Relaxed structures: amorphous Al64Ca27Si9 oxide

A learned potential made each cell by melting and quenching, and DFT then relaxed it at 0 K.

A cell of the glass, with its volume free (Al26Ca11O58Si4), relaxed in r2SCAN+rVV10:
99
Lattice="10.7641 0 0 0 10.7641 0 0 0 10.7641" pbc="T T T"
O 7.638 7.803 0.128
O 8.37 2.639 0.21
Ca 0.17 6.847 0.404
Ca 5.138 7.732 0.391
O 1.275 2.186 0.471
O 10.471 4.512 0.526
Ca 4.872 3.91 0.712
Al 10.244 10.306 0.881
O 0.6 9 1.064
Ca 7.219 0.961 1.258
O 3.044 7.788 1.446
Al 7.958 8.295 1.748
O 8.662 9.945 1.721
O 3.117 4.76 1.94
O 10.606 0.723 2.148
Al 1.655 1.418 2.082
O 3.456 2.076 2.071
Ca 9.935 2.89 2.07
O 6.104 5.557 2.138
Al 1.98 8.997 2.115
O 6.181 2.828 2.214
O 5.473 0.167 2.307
Al 2.657 6.351 2.437
O 0.908 6.192 2.496
O 9.177 7.358 2.488
O 6.327 8.334 2.534
O 8.833 4.65 2.713
Al 7.133 4.266 2.754
O 2.13 10.645 2.83
Al 4.962 1.757 3.03
Al 2.869 3.474 3.04
Al 10.019 5.919 3.069
O 8.406 1.609 3.348
O 1.285 2.735 3.316
Al 5.754 6.799 3.309
Al 9.158 0.004 3.382
O 4.003 6.761 3.665
Al 6.01 9.946 3.664
O 1.931 8.514 3.899
O 4.028 3.175 4.306
O 7.701 9.946 4.272
Al 1.282 10.115 4.393
O 7.014 3.845 4.488
O 10.323 10.041 4.458
O 5.782 1.182 4.561
Al 7.309 2.097 4.66
O 6.734 6.699 4.73
Ca 8.749 7.937 4.739
Al 3.475 8.126 4.671
O 4.709 9.349 4.703
O 10.061 6.107 4.78
O 2.387 4.881 5.635
Al 6.887 5.201 5.602
Ca 1.39 2.683 5.664
O 1.895 0.171 5.845
Al 3.961 4.045 5.875
Ca 4.377 0.469 6.163
O 8.003 1.816 6.202
Al 9.876 5.336 6.293
O 3.056 7.703 6.274
O 10.356 3.67 6.388
O 5.38 4.888 6.461
O 8.192 5.314 6.733
Al 2.116 6.28 6.668
Ca 8.21 10.411 6.705
O 9.221 8.426 6.807
O 3.452 2.674 6.893
Al 9.327 2.474 7.14
O 0.343 6.514 7.207
O 10.279 0.979 7.291
O 6.032 10.021 7.344
Al 0.978 0.008 7.401
Ca 5.009 7.824 7.62
Si 10.407 7.976 7.76
O 0.783 9.101 7.898
O 3.145 5.873 8.009
O 8.39 3.075 8.517
Ca 6.556 4.829 8.455
O 6.909 7.117 8.516
O 4.462 0.848 8.566
O 1.823 1.103 8.592
Al 3.324 2.145 8.557
Si 5.61 10.503 8.861
O 0.088 3.206 9.239
O 9.671 7.59 9.21
Si 3.197 5.291 9.476
O 6.887 0.487 9.616
Al 7.283 2.218 9.575
O 5.825 3.108 9.649
O 2.983 3.594 9.606
Si 8.119 7.016 9.551
O 4.997 9.195 9.567
Al 0.483 1.532 9.692
O 8.393 5.434 9.845
Al 9.299 3.9 10.027
O 10.182 0.268 10.105
O 4.596 5.758 10.11
O 1.823 5.604 10.275
Al 1.202 3.91 10.53

A cell of the glass, with its volume free (Al26Ca11O58Si4), relaxed in r2SCAN+rVV10:
99
Lattice="10.7922 0 0 0 10.7922 0 0 0 10.7922" pbc="T T T"
Ca 2.673 0.582 0.067
O 7.178 2.245 0.18
O 5.978 10.59 0.224
O 9.017 0.322 0.364
O 6.048 4.802 0.417
O 0.797 4.889 0.36
O 9.863 7.516 0.403
Ca 7.852 6.128 0.465
Al 2.139 3.84 0.919
O 3.384 5.214 0.882
Al 0.401 6.556 0.964
Al 3.395 6.958 0.97
O 6.479 7.98 1.049
O 1.803 7.613 1.22
O 0.557 1.841 1.262
O 4.696 2.738 1.251
Al 4.823 4.47 1.617
Ca 9.464 9.343 1.748
Ca 8.617 2.49 1.856
O 3.44 10.034 1.867
O 8.668 4.705 2.094
O 0.705 9.994 2.2
Ca 5.284 0.65 2.276
Al 2.116 9.001 2.474
O 3.934 7.179 2.603
Al 0.434 0.835 2.728
O 2.372 3.699 2.704
O 0.069 6.122 2.661
Al 6.944 8.209 2.706
O 8.431 7.22 2.857
Si 9.312 5.823 3.029
O 9.561 0.831 3.212
O 5.268 5.035 3.216
O 7.415 9.805 3.156
O 7.005 1.719 3.485
Si 4.807 6.517 3.778
O 1.553 1.394 3.898
Al 8.08 0.433 4.028
Si 2.371 2.749 4.045
Ca 1.912 5.806 3.995
O 6.073 7.47 4.033
O 1.746 8.142 4.006
O 3.889 2.289 4.527
Ca 5.981 3.337 4.591
O 9.277 5.46 4.6
O 3.893 6.299 5.081
O 1.738 3.701 5.216
O 9.842 8.558 5.333
Ca 7.918 7.195 5.394
Al 0.767 8.277 5.424
O 8.312 0.205 5.775
Al 10.178 5.282 6.086
Al 4.037 1.617 6.195
O 0.902 6.395 6.192
O 4.181 10.658 6.253
O 5.507 4.618 6.4
O 1.483 9.489 6.455
Al 9.185 9.663 6.536
O 5.725 2.012 6.563
O 10.276 3.643 6.554
Al 4.546 6.095 6.745
Al 1.122 2.914 6.798
O 6.009 7.07 6.901
Al 3.161 9.434 6.881
O 9.095 6.201 7.085
Ca 6.369 10.685 7.147
O 0.58 1.303 7.232
O 7.802 8.732 7.176
O 2.944 2.497 7.281
O 3.516 7.734 7.358
Ca 9.118 1.978 7.646
Al 5.969 3.43 7.581
Al 1.82 5.952 7.75
O 3.453 5.274 7.941
O 10.161 9.694 7.954
O 7.585 3.788 8.064
Si 6.763 7.844 8.071
Al 0.909 10.569 8.057
O 1.245 4.29 8.288
Al 8.313 5.307 8.353
O 2.737 9.857 8.615
O 7.6 0.687 8.656
Al 3.176 3.581 8.702
O 5.909 8.903 8.919
O 4.965 3.222 9.042
O 1.483 7.13 9.022
Ca 9.983 7.695 8.98
Al 2.939 8.138 9.037
O 7.477 6.768 9.059
O 9.543 5.301 9.562
O 10.095 2.596 9.701
Al 0.046 4.15 9.686
O 0.816 0.142 9.813
O 2.515 2.944 10.241
Al 7.446 0.642 10.352
O 4.022 7.952 10.445
Al 10.495 1.173 10.613
Al 5.788 3.159 10.619
Al 5.575 8.924 10.664

A cell of the glass, with its volume free (Al26Ca11O56Si3), relaxed in r2SCAN+rVV10:
96
Lattice="10.6866 0 0 0 10.6866 0 0 0 10.6866" pbc="T T T"
O 0.962 8.435 0.196
O 2.642 6.102 0.262
O 6.452 1.323 0.351
O 2.359 3.462 0.435
O 10.635 2.525 0.57
Al 6.652 3.036 0.559
O 3.815 8.488 0.605
O 1.559 0.497 0.681
O 8.199 3.693 1.041
Al 2.319 7.659 0.97
O 0.006 5.173 1.096
Ca 10.072 10.068 1.148
O 6.66 6.41 1.333
Al 9.833 3.691 1.601
O 5.354 3.379 1.7
Al 3.568 3.477 1.651
Al 1.837 0.812 2.38
Ca 4.823 9.445 2.42
O 3.085 2.115 2.678
O 3.854 4.946 2.666
O 2.05 7.324 2.785
Si 6.963 6.592 2.903
O 2.517 9.993 2.94
O 10.488 8.762 3.046
O 7.727 9.914 2.98
O 0.283 1.112 3.101
Ca 10.613 6.062 3.213
O 5.527 0.753 3.322
Al 5.432 4.26 3.256
O 8.491 7.061 3.251
O 7.992 1.771 3.386
O 9.947 3.694 3.37
O 5.928 7.677 3.576
Al 1.431 8.843 3.632
O 6.795 5.169 3.715
Al 2.872 5.987 3.678
Al 8.843 8.748 3.688
Si 7.084 0.509 3.835
Al 9.638 1.965 3.859
Al 4.228 1.674 4.041
O 1.641 5.048 4.402
O 4.956 3.227 4.623
Ca 1.295 2.88 4.947
O 4.412 9.448 4.925
O 2.928 1.129 5.043
O 3.827 6.585 4.956
Al 5.012 7.832 5.113
O 7.065 0.319 5.431
O 1.635 9.03 5.414
O 8.972 9.009 5.357
O 9.945 1.951 5.568
Ca 8.754 4.344 5.579
Al 3.017 10.18 5.64
Al 5.529 3.416 6.365
O 10.392 7.079 6.426
O 7.833 6.257 6.513
Al 8.759 7.75 6.543
Ca 2.979 5.226 6.59
Ca 8.963 0.217 6.695
O 7.218 3.321 6.7
O 0.011 4.407 6.749
O 5.624 7.875 6.731
Al 1.028 8.177 6.881
O 5.177 5.028 7.041
O 4.868 2.011 7.114
O 2.198 2.863 7.055
Ca 5.765 10.274 7.091
Al 6.301 6.387 7.363
O 3.274 10.464 7.358
O 1.881 6.801 7.579
Al 3.293 1.592 7.692
Al 0.309 5.853 7.767
O 8.235 8.872 7.794
Al 0.677 3.24 7.889
O 0.533 9.117 8.286
O 7.216 1.143 8.426
Al 7.311 2.949 8.392
O 0.448 1.797 8.907
O 8.958 3.313 8.91
O 1.08 4.568 9
O 10.01 6.527 9.048
O 6.697 6.848 9.092
Al 7.607 8.388 9.338
O 3.029 1.447 9.407
Al 10.46 8.124 9.593
Ca 2.518 9.883 9.587
O 6.444 3.816 9.673
O 6.522 9.7 9.771
Si 7.216 0.467 9.934
Al 9.673 2.074 9.875
Ca 8.316 5.467 10.225
O 8.835 0.581 10.292
Al 1.636 1.955 10.364
O 8.955 8.466 10.468
Ca 4.945 6.565 10.602
Al 1.397 4.929 10.674

A cell of the glass, with its volume free (Al26Ca11O58Si4), relaxed in r2SCAN+rVV10:
99
Lattice="10.7606 0 0 0 10.7606 0 0 0 10.7606" pbc="T T T"
Al 6.397 2.418 0.08
O 0.228 0.303 0.212
O 6.091 4.089 0.293
Al 7.562 8.39 0.276
Al 4.408 7.573 0.385
Al 9.363 3.073 0.531
O 2.911 3.356 0.465
O 8.861 4.721 0.626
O 3.148 0.766 0.715
Ca 5.156 10.487 0.661
Ca 8.838 0.209 0.913
O 1.415 5.666 0.943
O 8.502 7.195 1.095
O 4.619 6.067 1.215
Al 1.527 0.536 1.345
O 6.202 1.522 1.526
O 7.126 9.594 1.463
Si 5.625 4.861 1.607
O 4.08 8.735 1.657
Si 8.463 5.746 1.782
Ca 10.756 7.554 1.842
O 9.245 2.261 2.081
O 1.239 1.935 2.329
O 6.976 5.466 2.368
O 1.471 9.88 2.472
Ca 3.493 2.349 2.591
O 9.473 9.387 2.643
Ca 2.925 5.502 2.688
O 4.958 4.097 2.851
Al 2.951 8.949 2.962
O 9.431 5.854 3.087
Al 7.73 9.446 3.14
Al 10.567 2.22 3.292
O 2.104 7.464 3.459
Ca 6.831 2.091 3.571
Al 0.04 9.976 3.623
O 6.706 8.276 3.878
O 7.51 0.07 4.149
O 10.604 3.697 4.238
O 2.671 3.9 4.159
O 10.534 0.779 4.281
O 4.671 1.607 4.345
O 3.875 9.673 4.274
Ca 6.746 6.18 4.602
Al 9.8 5.448 4.822
Al 5.337 8.786 4.827
O 0.327 8.888 4.928
Al 1.361 7.516 5.113
Al 1.304 4.072 5.164
O 4.814 7.138 5.208
O 0.729 5.835 5.272
Ca 4.54 3.571 5.425
O 6.785 4.02 5.45
Al 4.131 0.374 5.47
O 8.754 6.906 5.462
O 8.174 1.869 5.833
Al 7.462 0.106 5.968
O 5.684 10.135 5.983
O 9.258 4.478 6.234
O 2.447 0.395 6.278
Si 8.014 3.414 6.331
O 8.68 9.552 6.364
Ca 0.042 10.714 6.381
O 2.345 7.773 6.495
Al 3.819 6.842 6.605
O 1.649 3.242 6.734
O 3.507 5.155 6.749
Si 8.527 7.945 6.715
O 4.49 1.53 7.01
Al 2.7 1.771 7.422
O 7.056 7.81 7.402
O 7.192 0.671 7.844
Al 2.49 4.393 7.89
O 9.578 7.408 7.884
O 7.97 3.385 7.99
O 4.435 7.495 8.04
Al 5.489 0.736 8.231
O 10.055 1.265 8.292
Ca 2.803 9.186 8.256
Al 8.414 1.75 8.516
Ca 9.685 5.046 8.507
Al 5.814 8.349 8.511
O 0.483 9.649 8.504
O 3.244 3.075 8.66
O 5.049 9.931 8.862
O 2.208 0.933 8.981
O 1.523 5.226 9.134
Al 10.055 8.538 9.169
Al 0.509 0.488 9.275
O 5.186 1.654 9.773
O 8.655 9.245 9.974
Al 3.354 2.019 10.12
Al 1.608 6.668 10.227
O 2.957 7.703 10.189
O 8.132 2.083 10.304
O 0.018 3.299 10.316
O 0.121 7.519 10.307
O 6.001 7.937 10.307
Al 1.459 4.15 10.759

A cell of the glass, with its volume free (Al26Ca11O58Si4), relaxed in r2SCAN+rVV10:
99
Lattice="10.8783 0 0 0 10.8783 0 0 0 10.8783" pbc="T T T"
O 9.28 5.748 0.011
Ca 0.096 3.697 0.106
Ca 6.926 3.206 0.318
O 10.604 8.078 0.377
O 5.872 8.936 0.443
O 3.119 1.468 0.512
O 10.132 0.053 0.689
O 2.248 4.496 0.746
O 1.796 9.743 0.75
Ca 5.669 6.772 0.92
O 4.737 3.505 0.962
O 9.192 3.581 1.576
Al 8.985 5.369 1.701
Ca 7.496 9.993 1.657
Al 3.572 4.469 1.915
O 7.308 5.646 2.065
Al 10.751 7.904 2.108
Ca 4.551 1.778 2.513
Al 1.878 9.9 2.483
Al 10.083 10.868 2.455
O 4.679 5.635 2.648
O 10.019 6.415 2.616
O 9.633 9.161 2.723
O 6.693 3.057 2.765
O 8.729 0.98 2.912
O 1.405 8.262 2.936
O 3.513 10.39 2.948
Al 8.463 2.706 2.972
Al 6.192 4.769 3.121
O 0.775 0.202 3.154
O 3.331 3.432 3.341
O 6.958 8.787 3.463
O 9.054 3.631 4.335
Ca 8.892 7.515 4.25
Ca 2.772 7.551 4.537
Si 3.964 10.486 4.508
O 5.035 0.821 4.568
O 6.574 5.028 4.801
O 0.995 3.185 4.854
Al 2.644 3.841 4.903
Si 6.393 9.005 4.934
O 4.73 9.071 4.924
Ca 0.842 0.966 5.299
O 2.69 5.555 5.326
O 10.153 5.78 5.524
O 2.72 10.577 5.49
Al 10.606 4.089 5.636
Al 7.929 3.892 5.671
O 7.016 10.32 5.697
O 6.812 7.721 5.835
Al 6.179 1 5.945
O 6.789 2.615 5.996
Al 6.386 6.076 6.202
O 3.316 3.15 6.414
O 1.573 7.673 6.493
O 9.567 8.12 6.544
O 9.429 3.248 6.733
O 7.875 5.372 6.841
Al 1.992 6.001 6.915
Al 9.335 6.399 6.906
O 0.108 10.38 6.941
O 0.948 4.55 7.174
Al 0.291 8.63 7.214
O 5.205 5.64 7.338
O 5.287 0.883 7.451
Ca 5.226 3.362 7.492
Ca 8.339 9.803 7.548
O 1.394 1.657 7.56
Al 2.048 3.246 7.634
Ca 3.23 10.815 7.666
O 7.945 1.212 8.186
Al 8.905 2.672 8.271
Al 0.253 0.58 8.391
O 2.918 5.931 8.429
O 9.356 6.477 8.632
Al 4.784 6.353 8.908
O 4.803 8.09 8.894
Al 6.379 0.904 9.021
O 0.455 8.254 8.951
O 6.615 9.993 9.03
O 9.824 10.319 9.235
O 2.791 3.578 9.321
O 8.125 3.806 9.312
O 10.191 1.963 9.363
O 1.5 10.743 9.426
Al 8.117 5.539 9.496
O 5.381 2.319 9.586
O 6.468 6.011 9.766
Si 5.39 9.262 9.808
O 4.196 10.406 9.818
Al 10.575 6.872 9.913
Si 2.524 5.249 10.006
O 0.912 5.596 9.952
Al 9.123 0.704 10.251
Al 0.299 9.548 10.349
Al 3.921 2.725 10.497
O 3.958 5.911 10.517
Al 2.74 10.834 10.676
O 7.471 0.979 10.791

A cell of the glass, with its volume free (Al26Ca11O56Si3), relaxed in r2SCAN+rVV10:
96
Lattice="10.6747 0 0 0 10.6747 0 0 0 10.6747" pbc="T T T"
O 9.663 7.08 0.144
O 5.952 7.621 0.074
O 10.477 4.258 0.183
O 2.243 2.515 0.335
O 9.131 9.768 0.297
Al 0.331 5.917 0.475
O 0.434 0.719 0.672
O 5.924 10.294 0.804
Ca 8.21 3.643 0.955
O 5.996 2.713 1.19
O 2.988 0.193 1.318
Si 1.789 1.299 1.346
Si 5.909 8.725 1.26
Al 9.605 0.271 1.478
O 3.567 5.861 1.509
Al 8.515 7.33 1.541
Al 6.579 1.072 1.6
O 8.318 1.412 1.608
O 7.88 5.714 1.736
O 1.7 8.525 1.996
Ca 2.34 3.971 2.092
O 0.98 5.862 2.113
O 7.238 8.464 2.153
O 4.537 8.562 2.169
Al 2.424 6.858 2.324
Al 3.124 9.58 2.464
O 1.512 1.905 2.801
Al 5.625 2.958 2.909
O 9.583 7.56 2.899
Al 0.202 8.661 3.022
O 10.144 10.243 2.985
O 5.972 1.231 3.277
Al 7.862 5.36 3.447
O 4.016 3.327 3.581
O 6.813 3.96 3.629
O 9.357 4.678 4.02
O 2.709 7.112 4.006
Ca 5.062 7.264 4.165
O 2.927 9.911 4.184
O 7.206 6.67 4.428
Ca 8.06 8.995 4.379
Ca 0.839 0.59 4.55
Ca 0.25 6.011 4.589
O 0.637 8.388 4.719
Ca 4.82 0.588 5.094
Si 3.713 3.836 5.102
Ca 8.296 3.162 5.201
Al 2.401 8.458 5.203
O 4.227 5.351 5.315
O 5.96 9.285 5.277
O 2.079 3.848 5.417
O 9.663 10.151 5.878
O 10.319 2.181 6.08
Al 7.701 6.597 6.113
O 9.237 7.445 6.055
O 4.549 2.936 6.171
O 3.826 7.828 6.183
O 2.16 1.313 6.306
Al 10.499 8.677 6.421
Al 1.238 2.754 6.541
O 7.905 4.927 6.59
Al 3.464 6.164 6.679
O 1.609 9.305 6.704
O 7.801 1.58 6.804
O 1.711 6.335 6.81
Al 5.189 8.793 6.848
Al 9.4 0.85 6.89
O 6.432 7.355 7.096
O 4.308 10.413 7.122
Al 2.588 10.639 7.297
Al 4.663 3.578 7.845
O 4.066 5.245 8.073
Al 7.661 4.673 8.258
Al 0.89 6.57 8.297
O 10.552 8.054 8.257
Al 7.416 2.093 8.411
O 1.07 3.101 8.351
O 6.33 3.505 8.379
O 9.64 0.32 8.546
O 10.109 5.558 8.492
O 4.972 8.555 8.673
O 3.925 2.383 8.828
Al 6.483 7.656 8.939
O 7.99 8.603 8.94
O 2.212 0.369 8.987
O 8.684 3.312 8.988
Al 9.121 7.165 9.092
Al 10.352 3.922 9.162
O 7.579 6.149 9.158
Al 2.305 2.128 9.303
Ca 4.75 0.141 9.445
O 7.017 0.734 9.382
Al 8.333 10.236 9.49
Ca 0.547 9.724 9.79
O 1.579 6.475 9.927
Ca 3.941 6.437 10.128
